Relaxed structures from a DFT study of Mn substituting for Al at the Σ5 (310)[001] symmetric tilt grain boundary in θ-CuAl2

They can include metastable forms and reference structures, such as a clean host or a free molecule. Learned potentials proposed many of the starting structures, and made any amorphous part.

A periodic cell (Al111Cu56Mn, net moment 3.7 μB), relaxed in r2SCAN with the first 28 atoms held:
168
Lattice="9.5995 0 0 -2.3999 9.4891 0 0 0 26.7024" pbc="T T T"
Cu 1.197 1.057 0
Cu 3.603 1.057 0
Cu 5.996 1.057 0
Cu 8.403 1.057 0
Al 0 3.394 0
Al 4.8 3.394 0
Al 2.4 5.23 0
Al 7.2 5.23 0
Al 0 6.384 0
Al 4.8 6.384 0
Al 2.4 8.301 0
Al 7.2 8.301 0
Al 0 8.804 1.514
Al 4.8 8.804 1.514
Al 2.4 2.554 1.641
Al 7.2 2.554 1.641
Cu -1.173 4.744 1.987
Cu 1.174 4.744 1.987
Cu 3.627 4.744 1.987
Cu 5.973 4.744 1.987
Cu -1.173 4.744 24.716
Cu 1.174 4.744 24.716
Cu 3.627 4.744 24.716
Cu 5.973 4.744 24.716
Al 2.4 2.554 25.062
Al 7.2 2.554 25.062
Al 0 8.804 25.188
Al 4.8 8.804 25.188
Al 0.001 0.73 2.245
Al 4.799 0.728 2.246
Al 2.4 6.949 2.274
Al 7.198 6.948 2.274
Al -0.003 3.115 3.519
Al 4.795 3.116 3.521
Al -0.002 6.302 3.621
Al 4.797 6.302 3.619
Cu -1.199 8.562 3.79
Cu 1.193 8.563 3.792
Cu 3.6 8.562 3.792
Cu 5.991 8.563 3.791
Al 2.399 1.308 4.077
Al 7.197 1.308 4.078
Al 2.398 4.495 4.216
Al 7.197 4.497 4.217
Al 2.386 6.935 5.382
Al 7.187 6.938 5.381
Al -0.007 0.594 5.462
Al 4.793 0.593 5.469
Cu 1.193 2.83 5.732
Cu 3.591 2.829 5.739
Cu 5.993 2.832 5.736
Cu 8.391 2.828 5.733
Al -0.014 5.078 6.004
Al 4.785 5.078 6.006
Al -0.013 8.289 6.055
Al 4.786 8.288 6.054
Al 2.385 1.198 7.3
Al 7.183 1.198 7.301
Al 2.38 4.413 7.342
Al 7.186 4.411 7.343
Cu -1.222 6.658 7.618
Cu 1.179 6.658 7.622
Cu 3.579 6.658 7.618
Cu 5.976 6.655 7.617
Al 2.38 8.893 7.894
Al 7.176 8.889 7.884
Al -0.016 2.547 7.971
Al 4.785 2.549 7.977
Al -0.026 4.993 9.129
Al 4.773 4.993 9.145
Al -0.026 8.173 9.279
Al 4.774 8.17 9.288
Cu 1.176 0.918 9.559
Cu 3.567 0.922 9.569
Cu 5.983 0.921 9.567
Cu 8.376 0.919 9.557
Al 2.37 3.183 9.722
Al 7.18 3.182 9.72
Al 2.384 6.367 9.841
Al 7.166 6.36 9.835
Al 4.775 2.54 11.046
Al -0.028 2.531 11.104
Al 7.171 8.74 11.1
Al 2.373 8.76 11.109
Cu 1.202 4.731 11.348
Cu 8.343 4.729 11.345
Cu 3.549 4.73 11.372
Cu 5.995 4.731 11.372
Al -0.023 6.921 11.716
Al 4.771 6.892 11.732
Al 2.351 0.65 11.832
Al 7.196 0.637 11.826
Al 7.24 3.108 13.346
Al -0.031 1.158 13.355
Al 4.778 1.164 13.354
Al 2.303 3.114 13.371
Mn 4.771 3.823 13.353
Al -0.03 4.386 13.354
Al 7.111 6.043 13.352
Al 2.426 6.053 13.35
Cu -1.238 8.397 13.353
Cu 1.174 8.424 13.353
Cu 3.569 8.417 13.354
Cu 5.978 8.397 13.352
Al 2.348 0.646 14.876
Al 7.193 0.636 14.88
Al -0.027 6.92 14.99
Al 4.769 6.891 14.974
Cu 3.545 4.733 15.331
Cu 5.991 4.729 15.334
Cu 1.197 4.734 15.361
Cu 8.338 4.73 15.36
Al -0.029 2.533 15.604
Al 7.168 8.742 15.606
Al 2.369 8.762 15.599
Al 4.77 2.541 15.661
Al 2.38 6.365 16.867
Al 7.161 6.359 16.87
Al 2.364 3.182 16.983
Al 7.174 3.182 16.988
Cu 1.171 0.918 17.145
Cu 3.563 0.922 17.138
Cu 5.979 0.921 17.137
Cu 8.371 0.92 17.149
Al -0.027 8.175 17.429
Al 4.775 8.171 17.417
Al -0.031 4.993 17.579
Al 4.768 4.992 17.562
Al -0.02 2.548 18.733
Al 4.784 2.549 18.728
Al 2.375 8.892 18.813
Al 7.17 8.889 18.822
Cu -1.224 6.66 19.087
Cu 1.176 6.657 19.084
Cu 3.577 6.658 19.087
Cu 5.973 6.654 19.088
Al 2.38 1.197 19.404
Al 7.178 1.196 19.405
Al 2.38 4.413 19.361
Al 7.186 4.412 19.362
Al -0.013 8.29 20.649
Al -0.019 5.077 20.7
Al 4.779 5.077 20.698
Al 4.786 8.288 20.651
Cu 1.191 2.831 20.97
Cu 3.588 2.827 20.964
Cu 5.99 2.832 20.968
Cu 8.388 2.827 20.971
Al -0.007 0.595 21.241
Al 4.795 0.593 21.234
Al 2.384 6.935 21.323
Al 7.185 6.938 21.324
Al 2.397 4.496 22.486
Al 7.197 4.497 22.486
Al 2.394 1.306 22.625
Al 7.192 1.305 22.625
Cu -1.198 8.561 22.912
Cu 1.193 8.564 22.913
Cu 3.602 8.561 22.911
Cu 5.992 8.563 22.916
Al 0 6.302 23.082
Al 4.8 6.302 23.082
Al -0.004 3.118 23.183
Al 4.795 3.119 23.181
Al 2.399 6.948 24.429
Al 7.199 6.947 24.429
Al 0.003 0.728 24.457
Al 4.802 0.729 24.456

A periodic cell (Al111Cu56Mn, net moment 4 μB), relaxed in r2SCAN with the first 28 atoms held:
168
Lattice="9.5995 0 0 -2.3999 9.4891 0 0 0 26.7024" pbc="T T T"
Cu 1.197 1.057 0
Cu 3.603 1.057 0
Cu 5.996 1.057 0
Cu 8.403 1.057 0
Al 0 3.394 0
Al 4.8 3.394 0
Al 2.4 5.23 0
Al 7.2 5.23 0
Al 0 6.384 0
Al 4.8 6.384 0
Al 2.4 8.301 0
Al 7.2 8.301 0
Al 0 8.804 1.514
Al 4.8 8.804 1.514
Al 2.4 2.554 1.641
Al 7.2 2.554 1.641
Cu -1.173 4.744 1.987
Cu 1.174 4.744 1.987
Cu 3.627 4.744 1.987
Cu 5.973 4.744 1.987
Cu -1.173 4.744 24.716
Cu 1.174 4.744 24.716
Cu 3.627 4.744 24.716
Cu 5.973 4.744 24.716
Al 2.4 2.554 25.062
Al 7.2 2.554 25.062
Al 0 8.804 25.188
Al 4.8 8.804 25.188
Al 0 0.729 2.246
Al 4.8 0.728 2.245
Al 2.399 6.949 2.275
Al 7.199 6.949 2.275
Al -0.005 3.115 3.52
Al 4.794 3.115 3.521
Al -0.003 6.303 3.618
Al 4.797 6.303 3.619
Cu -1.199 8.562 3.791
Cu 1.192 8.563 3.792
Cu 3.6 8.563 3.794
Cu 5.991 8.565 3.793
Al 2.396 1.309 4.079
Al 7.198 1.31 4.079
Al 2.397 4.497 4.218
Al 7.197 4.497 4.217
Al 2.388 6.935 5.381
Al 7.183 6.933 5.383
Al -0.007 0.593 5.467
Al 4.793 0.596 5.467
Cu 1.191 2.831 5.737
Cu 3.589 2.832 5.738
Cu 5.992 2.833 5.737
Cu 8.388 2.829 5.739
Al -0.016 5.075 6.004
Al 4.785 5.08 6.007
Al -0.014 8.282 6.053
Al 4.787 8.29 6.06
Al 2.384 1.195 7.295
Al 7.179 1.201 7.306
Al 2.382 4.407 7.354
Al 7.182 4.407 7.355
Cu 1.177 6.65 7.614
Cu -1.222 6.651 7.619
Cu 3.577 6.659 7.621
Cu 5.976 6.655 7.628
Al 2.378 8.892 7.89
Al 7.173 8.888 7.89
Al -0.017 2.549 7.973
Al 4.78 2.552 7.974
Al -0.029 4.99 9.142
Al 4.772 4.991 9.141
Al -0.027 8.172 9.274
Al 4.769 8.181 9.285
Cu 1.178 0.912 9.55
Cu 3.57 0.918 9.551
Cu 5.976 0.934 9.574
Cu 8.367 0.928 9.572
Al 2.374 3.176 9.741
Al 7.171 3.188 9.748
Al 2.37 6.382 9.835
Al 7.178 6.365 9.844
Al -0.004 2.538 11.069
Al 4.744 2.548 11.085
Al 2.365 8.763 11.107
Al 7.176 8.758 11.108
Cu 1.195 4.746 11.348
Cu 3.542 4.754 11.344
Cu 5.997 4.742 11.382
Cu 8.345 4.727 11.388
Al -0.028 6.921 11.705
Al 4.769 6.936 11.724
Al 2.376 0.652 11.828
Al 7.169 0.716 11.854
Al 0.035 1.184 13.354
Al 4.713 1.177 13.354
Mn 2.391 2.978 13.353
Al 7.155 3.153 13.353
Al 0.024 4.174 13.353
Al 4.72 4.247 13.353
Al 2.364 6.021 13.351
Al 7.162 6.096 13.351
Cu -1.235 8.391 13.353
Cu 1.181 8.375 13.352
Cu 3.563 8.442 13.354
Cu 5.971 8.46 13.352
Al 2.372 0.652 14.877
Al 7.168 0.715 14.85
Al -0.03 6.919 15
Al 4.768 6.936 14.982
Cu 5.995 4.743 15.325
Cu 8.342 4.73 15.315
Cu 1.193 4.745 15.355
Cu 3.539 4.755 15.361
Al -0.008 2.54 15.637
Al 4.743 2.549 15.623
Al 2.362 8.765 15.6
Al 7.17 8.762 15.596
Al 2.366 6.38 16.871
Al 7.175 6.365 16.862
Al 2.368 3.175 16.965
Al 7.166 3.189 16.96
Cu 5.973 0.934 17.13
Cu 8.363 0.928 17.134
Cu 1.174 0.911 17.152
Cu 3.566 0.918 17.154
Al -0.026 8.174 17.432
Al 4.77 8.182 17.42
Al -0.032 4.992 17.562
Al 4.769 4.992 17.565
Al -0.017 2.551 18.729
Al 4.779 2.553 18.73
Al 2.372 8.892 18.816
Al 7.169 8.888 18.815
Cu 1.175 6.649 19.09
Cu -1.224 6.652 19.086
Cu 3.575 6.661 19.084
Cu 5.974 6.655 19.078
Al 2.384 4.407 19.35
Al 7.183 4.409 19.349
Al 2.381 1.194 19.409
Al 7.177 1.201 19.399
Al 4.788 8.29 20.645
Al -0.021 5.075 20.701
Al 4.781 5.081 20.698
Al -0.014 8.283 20.65
Cu 1.19 2.832 20.966
Cu 3.588 2.831 20.966
Cu 5.991 2.835 20.966
Cu 8.387 2.828 20.963
Al -0.005 0.593 21.236
Al 4.793 0.598 21.236
Al 2.386 6.935 21.323
Al 7.182 6.932 21.321
Al 2.398 4.498 22.485
Al 7.198 4.497 22.486
Al 2.392 1.308 22.623
Al 7.193 1.309 22.623
Cu -1.198 8.561 22.911
Cu 1.193 8.564 22.913
Cu 3.601 8.563 22.908
Cu 5.992 8.565 22.912
Al 0 6.302 23.084
Al 4.8 6.304 23.083
Al -0.004 3.119 23.181
Al 4.796 3.119 23.181
Al 2.4 6.948 24.428
Al 7.198 6.948 24.428
Al 0.002 0.729 24.456
Al 4.801 0.727 24.456

A slab (Al111Cu56Mn, net moment 3.7 μB), relaxed in r2SCAN with the first 28 atoms held:
168
Lattice="9.5995 0 0 -2.3999 9.4891 0 0 0 38.23" pbc="T T F"
Cu -1.171 4.779 16.171
Cu 1.175 4.779 16.171
Cu 3.628 4.779 16.171
Cu 5.974 4.779 16.171
Al 2.402 2.585 16.505
Al 7.201 2.585 16.505
Al 0.002 8.845 16.641
Al 4.801 8.845 16.641
Al 0.002 6.408 18.136
Al 4.801 6.408 18.136
Cu 1.198 1.093 18.152
Cu 3.605 1.093 18.152
Cu 5.998 1.093 18.152
Cu 8.405 1.093 18.152
Al 0.002 3.423 18.158
Al 4.801 3.423 18.158
Al 2.402 5.254 18.166
Al 7.201 5.254 18.166
Al 2.402 8.339 18.163
Al 7.201 8.339 18.163
Al 0.002 8.835 19.67
Al 4.801 8.835 19.67
Al 2.402 2.576 19.808
Al 7.201 2.576 19.808
Cu -1.171 4.767 20.154
Cu 1.176 4.767 20.154
Cu 3.628 4.767 20.154
Cu 5.975 4.767 20.154
Al 2.413 0.142 6.518
Al 7.212 0.14 6.518
Al 0.01 6.916 6.59
Al 4.811 6.915 6.591
Cu -1.177 4.748 6.791
Cu 1.203 4.749 6.789
Cu 3.622 4.748 6.792
Cu 6.003 4.748 6.789
Al 2.413 8.762 7.14
Al 7.214 8.762 7.14
Al 0.012 2.616 7.183
Al 4.811 2.616 7.183
Al 2.409 3.214 8.348
Al 7.21 3.214 8.347
Al 2.414 6.341 8.287
Al 7.214 6.341 8.287
Cu 1.215 0.978 8.628
Cu 3.605 0.978 8.628
Cu 6.014 0.979 8.628
Cu 8.405 0.978 8.627
Al 0.017 5.065 9.021
Al 4.817 5.065 9.021
Al 0.012 8.247 8.976
Al 4.811 8.247 8.977
Al 0.005 2.604 10.166
Al 4.805 2.603 10.167
Al 2.411 8.93 10.276
Al 7.211 8.93 10.276
Cu -1.189 6.697 10.547
Cu 1.217 6.697 10.547
Cu 3.61 6.697 10.547
Cu 6.017 6.697 10.548
Al 2.412 4.45 10.759
Al 7.212 4.45 10.758
Al 2.407 1.225 10.88
Al 7.206 1.226 10.88
Al 0.008 5.127 12.143
Al 4.807 5.127 12.143
Al 0.009 8.323 12.115
Al 4.808 8.324 12.114
Cu 1.206 2.885 12.4
Cu 3.603 2.886 12.403
Cu 6.006 2.885 12.4
Cu 8.402 2.886 12.403
Al 0.004 0.638 12.689
Al 4.804 0.637 12.688
Al 2.412 6.974 12.778
Al 7.211 6.974 12.778
Al 2.4 4.54 13.942
Al 7.199 4.54 13.943
Al 2.403 1.35 14.064
Al 7.202 1.351 14.064
Cu -1.194 8.602 14.369
Cu 1.201 8.6 14.368
Cu 3.606 8.602 14.369
Cu 6.001 8.6 14.368
Al 0.002 6.339 14.54
Al 4.802 6.339 14.541
Al 0.003 3.156 14.627
Al 4.803 3.156 14.627
Al -0.001 0.771 15.909
Al 4.799 0.771 15.908
Al 2.402 6.984 15.893
Al 7.201 6.984 15.893
Al 0 0.749 20.408
Al 4.802 0.751 20.407
Al 2.403 6.972 20.434
Al 7.2 6.972 20.434
Al 0.004 3.14 21.68
Al 4.804 3.14 21.679
Al 0.002 6.322 21.79
Al 4.801 6.321 21.79
Cu -1.194 8.58 21.952
Cu 1.2 8.582 21.952
Cu 3.607 8.584 21.954
Cu 5.998 8.581 21.96
Al 2.401 1.327 22.242
Al 7.202 1.329 22.242
Al 2.401 4.53 22.381
Al 7.2 4.529 22.384
Al 0.006 0.615 23.631
Al 4.803 0.617 23.629
Al 2.412 6.956 23.557
Al 7.206 6.953 23.565
Cu 1.205 2.858 23.896
Cu 3.603 2.862 23.891
Cu 6.006 2.858 23.898
Cu 8.4 2.857 23.897
Al 0.003 5.104 24.179
Al 4.806 5.11 24.182
Al 0.004 8.296 24.209
Al 4.804 8.305 24.221
Al 2.408 1.216 25.43
Al 7.205 1.221 25.457
Al 2.408 4.431 25.526
Al 7.205 4.426 25.54
Cu -1.187 6.677 25.81
Cu 1.208 6.678 25.797
Cu 3.609 6.68 25.805
Cu 6.008 6.678 25.812
Al 0.006 2.593 26.131
Al 4.803 2.597 26.127
Al 2.416 8.916 26.056
Al 7.197 8.915 26.059
Al 0.008 5.013 27.325
Al 4.811 5.02 27.328
Al 0.021 8.22 27.459
Al 4.801 8.223 27.47
Cu 1.21 0.959 27.666
Cu 3.607 0.967 27.66
Cu 6.013 0.984 27.705
Cu 8.398 0.979 27.707
Al 2.405 3.203 27.917
Al 7.204 3.215 27.947
Al 2.41 6.376 28.043
Al 7.205 6.371 28.043
Al 2.419 8.815 29.194
Al 7.202 8.821 29.19
Al 0.027 2.535 29.255
Al 4.781 2.525 29.266
Cu 1.209 4.741 29.536
Cu 3.607 4.738 29.542
Cu -1.189 4.75 29.576
Cu 5.995 4.745 29.577
Al 2.421 0.562 29.912
Al 0.04 6.949 29.872
Al 4.763 6.965 29.891
Al 7.191 0.705 30.016
Al 7.195 6.388 31.015
Mn 2.404 2.922 31.071
Al 7.21 3.172 31.19
Al 2.411 6.175 31.221
Cu 1.231 8.42 31.433
Cu -1.197 8.493 31.422
Cu 3.577 8.491 31.423
Cu 6.019 8.545 31.405
Al 0.081 1.215 31.638
Al 4.703 1.173 31.641
Al 0.084 3.98 31.686
Al 4.732 3.958 31.694

A slab (Al111Cu56Mn, net moment 3.5 μB), relaxed in r2SCAN with the first 28 atoms held:
168
Lattice="9.5995 0 0 -2.3999 9.4891 0 0 0 38.23" pbc="T T F"
Cu -1.171 4.779 16.171
Cu 1.175 4.779 16.171
Cu 3.628 4.779 16.171
Cu 5.974 4.779 16.171
Al 2.402 2.585 16.505
Al 7.201 2.585 16.505
Al 0.002 8.845 16.641
Al 4.801 8.845 16.641
Al 0.002 6.408 18.136
Al 4.801 6.408 18.136
Cu 1.198 1.093 18.152
Cu 3.605 1.093 18.152
Cu 5.998 1.093 18.152
Cu 8.405 1.093 18.152
Al 0.002 3.423 18.158
Al 4.801 3.423 18.158
Al 2.402 5.254 18.166
Al 7.201 5.254 18.166
Al 2.402 8.339 18.163
Al 7.201 8.339 18.163
Al 0.002 8.835 19.67
Al 4.801 8.835 19.67
Al 2.402 2.576 19.808
Al 7.201 2.576 19.808
Cu -1.171 4.767 20.154
Cu 1.176 4.767 20.154
Cu 3.628 4.767 20.154
Cu 5.975 4.767 20.154
Al 2.411 0.142 6.518
Al 7.211 0.142 6.518
Al 0.009 6.917 6.591
Al 4.808 6.917 6.591
Cu -1.179 4.749 6.793
Cu 1.201 4.75 6.79
Cu 3.621 4.749 6.792
Cu 6.001 4.75 6.79
Al 2.413 8.763 7.141
Al 7.212 8.763 7.141
Al 0.01 2.618 7.184
Al 4.81 2.618 7.184
Al 2.408 3.215 8.348
Al 7.208 3.215 8.348
Al 2.412 6.343 8.287
Al 7.212 6.343 8.288
Cu 1.214 0.979 8.628
Cu 3.604 0.979 8.628
Cu 6.013 0.98 8.628
Cu 8.403 0.979 8.628
Al 0.016 5.065 9.023
Al 4.815 5.065 9.022
Al 0.01 8.248 8.976
Al 4.81 8.248 8.977
Al 0.004 2.603 10.167
Al 4.803 2.603 10.167
Al 2.41 8.93 10.275
Al 7.21 8.93 10.276
Cu -1.19 6.697 10.547
Cu 1.216 6.698 10.548
Cu 3.609 6.697 10.547
Cu 6.016 6.698 10.548
Al 2.411 4.451 10.759
Al 7.211 4.451 10.759
Al 2.405 1.225 10.881
Al 7.205 1.224 10.881
Al 0.007 5.128 12.143
Al 4.806 5.128 12.143
Al 0.008 8.323 12.116
Al 4.808 8.323 12.116
Cu 1.205 2.885 12.4
Cu 3.602 2.886 12.403
Cu 6.005 2.886 12.4
Cu 8.401 2.886 12.403
Al 0.004 0.637 12.688
Al 4.803 0.637 12.688
Al 2.411 6.974 12.778
Al 7.211 6.974 12.778
Al 2.399 4.54 13.942
Al 7.199 4.54 13.942
Al 2.402 1.35 14.064
Al 7.202 1.35 14.064
Cu -1.194 8.602 14.37
Cu 1.201 8.6 14.368
Cu 3.606 8.602 14.369
Cu 6 8.6 14.368
Al 0.002 6.339 14.539
Al 4.802 6.339 14.54
Al 0.003 3.156 14.627
Al 4.802 3.156 14.627
Al -0.001 0.77 15.909
Al 4.799 0.771 15.908
Al 2.402 6.984 15.892
Al 7.2 6.984 15.893
Al 0 0.752 20.404
Al 4.802 0.756 20.408
Al 2.402 6.972 20.431
Al 7.201 6.973 20.434
Al 0.005 3.137 21.675
Al 4.806 3.144 21.689
Al 0.003 6.324 21.786
Al 4.801 6.32 21.792
Cu 1.2 8.583 21.949
Cu 3.607 8.581 21.948
Cu -1.193 8.585 21.951
Cu 5.999 8.582 21.955
Al 2.406 1.332 22.245
Al 7.201 1.331 22.248
Al 2.405 4.531 22.382
Al 7.199 4.535 22.384
Al 0.006 0.627 23.621
Al 4.806 0.621 23.618
Al 2.411 6.955 23.562
Al 7.208 6.955 23.561
Cu 1.207 2.868 23.887
Cu 3.607 2.866 23.91
Cu 6.006 2.866 23.916
Cu 8.404 2.873 23.889
Al 0.006 5.113 24.183
Al 4.807 5.109 24.19
Al 0.005 8.295 24.206
Al 4.805 8.29 24.21
Al 2.399 1.218 25.414
Al 7.221 1.214 25.412
Al 2.398 4.422 25.547
Al 7.22 4.431 25.556
Cu -1.187 6.69 25.805
Cu 1.21 6.673 25.801
Cu 3.613 6.662 25.812
Cu 6.008 6.677 25.81
Al 2.408 8.9 26.021
Al 7.21 8.924 26.045
Al 0.008 2.632 26.12
Al 4.806 2.609 26.162
Al 0.013 5.04 27.344
Al 4.815 5.024 27.373
Al 0.014 8.239 27.442
Al 4.812 8.248 27.426
Cu 3.598 0.954 27.613
Cu 6.022 0.96 27.614
Cu 8.408 1.01 27.648
Cu 1.215 1.007 27.651
Al 2.451 3.229 27.969
Al 7.167 3.23 27.976
Al 7.216 6.422 28.038
Al 2.407 6.443 28.052
Mn 4.809 2.538 29.244
Al 0.009 2.59 29.201
Al 2.417 8.915 29.193
Al 7.21 8.89 29.171
Cu -1.186 4.813 29.588
Cu 1.208 4.813 29.585
Cu 3.615 4.844 29.586
Cu 6.008 4.841 29.591
Al 2.443 0.711 29.897
Al 7.18 0.733 29.897
Al 0.025 7.031 29.896
Al 4.798 7.066 29.867
Al 7.194 6.465 31.044
Al 2.468 3.127 31.051
Al 7.155 3.142 31.067
Al 2.43 6.43 31.085
Cu -1.195 8.605 31.388
Cu 1.229 8.589 31.432
Cu 3.598 8.612 31.432
Cu 6.015 8.625 31.386
Al 0.02 1.273 31.599
Al 4.797 1.314 31.619
Al 0.018 3.948 31.669
Al 4.806 4.124 31.725

A slab (Al111Cu56Mn, net moment 3.8 μB), relaxed in r2SCAN with the first 28 atoms held:
168
Lattice="9.5995 0 0 -2.3999 9.4891 0 0 0 38.23" pbc="T T F"
Cu -1.171 4.779 16.171
Cu 1.175 4.779 16.171
Cu 3.628 4.779 16.171
Cu 5.974 4.779 16.171
Al 2.402 2.585 16.505
Al 7.201 2.585 16.505
Al 0.002 8.845 16.641
Al 4.801 8.845 16.641
Al 0.002 6.408 18.136
Al 4.801 6.408 18.136
Cu 1.198 1.093 18.152
Cu 3.605 1.093 18.152
Cu 5.998 1.093 18.152
Cu 8.405 1.093 18.152
Al 0.002 3.423 18.158
Al 4.801 3.423 18.158
Al 2.402 5.254 18.166
Al 7.201 5.254 18.166
Al 2.402 8.339 18.163
Al 7.201 8.339 18.163
Al 0.002 8.835 19.67
Al 4.801 8.835 19.67
Al 2.402 2.576 19.808
Al 7.201 2.576 19.808
Cu -1.171 4.767 20.154
Cu 1.176 4.767 20.154
Cu 3.628 4.767 20.154
Cu 5.975 4.767 20.154
Al 7.209 0.098 6.516
Al 2.412 0.202 6.542
Al -0.025 6.943 6.558
Al 4.846 6.907 6.563
Cu -1.175 4.74 6.77
Cu 5.995 4.726 6.773
Cu 1.203 4.799 6.75
Cu 3.613 4.785 6.758
Al 2.396 8.727 7.134
Al 7.226 8.735 7.133
Al 4.719 2.644 7.25
Al 0.101 2.655 7.248
Al 7.208 3.166 8.275
Al 2.409 6.319 8.304
Al 7.213 6.302 8.289
Mn 2.406 3.301 8.498
Cu 3.603 0.932 8.649
Cu 6.011 0.95 8.602
Cu 8.408 0.957 8.6
Cu 1.211 0.937 8.65
Al 0.038 5.05 9.007
Al 4.784 5.04 9.011
Al 0.009 8.211 8.97
Al 4.808 8.216 8.964
Al 0.022 2.594 10.149
Al 4.791 2.582 10.158
Al 2.414 8.911 10.274
Al 7.203 8.902 10.273
Cu -1.192 6.666 10.546
Cu 6.012 6.669 10.54
Cu 1.209 6.695 10.565
Cu 3.614 6.697 10.56
Al 7.21 4.417 10.715
Al 7.21 1.221 10.849
Al 2.41 4.481 10.842
Al 2.405 1.236 10.876
Al 0.003 8.327 12.11
Al 4.814 8.324 12.11
Al -0.004 5.122 12.16
Al 4.818 5.128 12.159
Cu 1.203 2.877 12.419
Cu 3.608 2.88 12.423
Cu 6.007 2.879 12.378
Cu 8.406 2.877 12.38
Al 0.008 0.629 12.679
Al 4.803 0.636 12.688
Al 2.413 6.97 12.783
Al 7.209 6.968 12.774
Al 2.4 4.536 13.947
Al 7.201 4.53 13.937
Al 2.403 1.345 14.068
Al 7.205 1.352 14.055
Cu -1.193 8.6 14.366
Cu 1.203 8.601 14.366
Cu 3.609 8.603 14.368
Cu 6.001 8.6 14.364
Al 0.003 6.341 14.545
Al 4.803 6.34 14.545
Al -0.004 3.154 14.63
Al 4.813 3.151 14.631
Al 0 0.768 15.907
Al 4.801 0.768 15.91
Al 2.404 6.985 15.895
Al 7.202 6.983 15.892
Al 0.001 0.748 20.407
Al 4.801 0.748 20.406
Al 2.401 6.972 20.435
Al 7.2 6.973 20.433
Al 0.004 3.139 21.677
Al 4.804 3.139 21.676
Al 0.002 6.321 21.791
Al 4.801 6.321 21.792
Cu -1.194 8.582 21.954
Cu 1.199 8.581 21.957
Cu 3.606 8.582 21.954
Cu 5.999 8.582 21.958
Al 2.403 1.327 22.245
Al 7.203 1.329 22.244
Al 2.401 4.532 22.381
Al 7.2 4.531 22.38
Al 0.005 0.618 23.631
Al 4.805 0.618 23.631
Al 2.408 6.956 23.565
Al 7.208 6.956 23.565
Cu 1.206 2.862 23.893
Cu 3.603 2.864 23.892
Cu 6.006 2.861 23.894
Cu 8.403 2.864 23.892
Al 0.005 5.109 24.183
Al 4.804 5.108 24.184
Al 0.003 8.299 24.216
Al 4.803 8.299 24.217
Al 2.409 1.22 25.432
Al 7.209 1.22 25.433
Al 2.406 4.426 25.535
Al 7.206 4.427 25.535
Cu -1.19 6.677 25.812
Cu 1.207 6.676 25.809
Cu 3.609 6.676 25.813
Cu 6.007 6.676 25.809
Al 0.007 2.604 26.123
Al 4.807 2.604 26.123
Al 2.409 8.915 26.051
Al 7.208 8.915 26.05
Al 0.01 5.014 27.338
Al 4.809 5.014 27.338
Al 0.012 8.23 27.451
Al 4.812 8.231 27.451
Cu 1.215 0.979 27.671
Cu 3.606 0.979 27.67
Cu 6.014 0.979 27.671
Cu 8.406 0.979 27.67
Al 2.406 3.213 27.943
Al 7.206 3.213 27.943
Al 2.406 6.378 28.047
Al 7.206 6.378 28.047
Al 0.007 2.528 29.245
Al 4.806 2.528 29.245
Al 2.412 8.838 29.19
Al 7.212 8.837 29.19
Cu -1.188 4.749 29.588
Cu 1.203 4.749 29.587
Cu 3.612 4.749 29.588
Cu 6.003 4.749 29.587
Al 2.41 0.632 29.931
Al 7.209 0.632 29.931
Al 0.006 6.983 29.865
Al 4.805 6.983 29.865
Al 2.406 6.387 31.031
Al 7.205 6.387 31.031
Al 2.412 3.053 31.089
Al 7.211 3.053 31.089
Cu -1.203 8.521 31.419
Cu 1.218 8.52 31.418
Cu 3.596 8.521 31.419
Cu 6.017 8.52 31.418
Al 0.004 1.199 31.629
Al 4.804 1.199 31.629
Al 0.013 3.916 31.703
Al 4.812 3.918 31.704
